Relaxed point defects in Pt7Au (Fm-3m)

Each is one defect in a periodic cell, named by the atoms that it adds and removes. Nearby atoms may have rearranged, and its site needn't be the most stable one. Unless it was free, the lattice is the bulk crystal's, which may come from another functional.

One interstitial Li atom (Au8LiPt56, net moment 5.4 μB), relaxed in r2SCAN with the lattice free:
65
Lattice="-7.9551 0 7.9551 0 -7.9551 7.9551 15.9101 15.9101 -15.9101" pbc="T T T"
Pt 13.913 13.91 -11.947
Pt 13.883 11.96 -9.936
Pt 11.963 13.88 -9.936
Pt 11.921 11.918 -7.952
Pt 9.935 9.932 -7.949
Pt 13.883 9.934 -7.911
Pt 9.937 13.88 -7.911
Pt 9.933 7.905 -5.991
Pt 13.913 7.923 -5.961
Pt 7.908 9.93 -5.991
Pt 11.963 9.934 -5.991
Pt 9.937 11.96 -5.991
Pt 7.926 13.91 -5.961
Pt 9.935 9.932 -4.216
Pt 9.933 5.924 -4.011
Pt 5.958 5.955 -3.993
Pt 5.927 9.93 -4.011
Au 7.973 7.97 -3.946
Pt 5.988 4.005 -1.985
Pt 9.935 3.966 -1.983
Pt 7.908 5.924 -1.985
Pt 4.008 5.985 -1.985
Pt 9.935 7.7 -1.983
Pt 5.927 7.905 -1.985
Pt 3.969 9.932 -1.983
Pt 7.703 9.932 -1.983
Pt 5.988 1.975 0.044
Pt 3.95 3.947 -0.013
Au 7.949 3.963 0.003
Pt 1.978 5.985 0.044
Pt 5.958 5.955 0.026
Au 3.966 7.946 0.003
Pt 1.98 1.977 0.249
Pt 1.982 -0.051 2.025
Pt 5.958 -0.033 1.994
Pt -0.047 1.979 2.025
Pt 4.008 1.975 2.025
Pt 1.978 4.005 2.025
Pt 5.958 3.986 1.994
Pt -0.03 5.955 1.994
Pt 3.989 5.955 1.994
Pt 1.982 -1.97 3.944
Pt -1.967 1.979 3.944
Au -0.006 -0.009 3.986
Pt 3.966 -0.009 3.986
Pt 1.98 1.977 3.983
Pt -0.006 3.963 3.986
Au 3.966 3.963 3.986
Pt 1.98 -3.745 5.972
Pt -0.047 -1.97 5.974
Pt -1.967 -0.051 5.974
Pt 1.98 -0.012 5.972
Pt -3.742 1.977 5.972
Pt -0.009 1.977 5.972
Au 0.018 -4.015 7.935
Au -4.012 0.015 7.935
Pt -1.997 -2 7.982
Pt -0.006 -0.009 7.958
Pt -1.997 -3.968 9.949
Pt -3.965 -2 9.949
Pt -4.005 -7.948 11.957
Pt -7.945 -4.008 11.957
Au -4.012 -4.015 11.964
Li -5.975 -5.978 13.927
Pt -7.945 -7.948 15.897
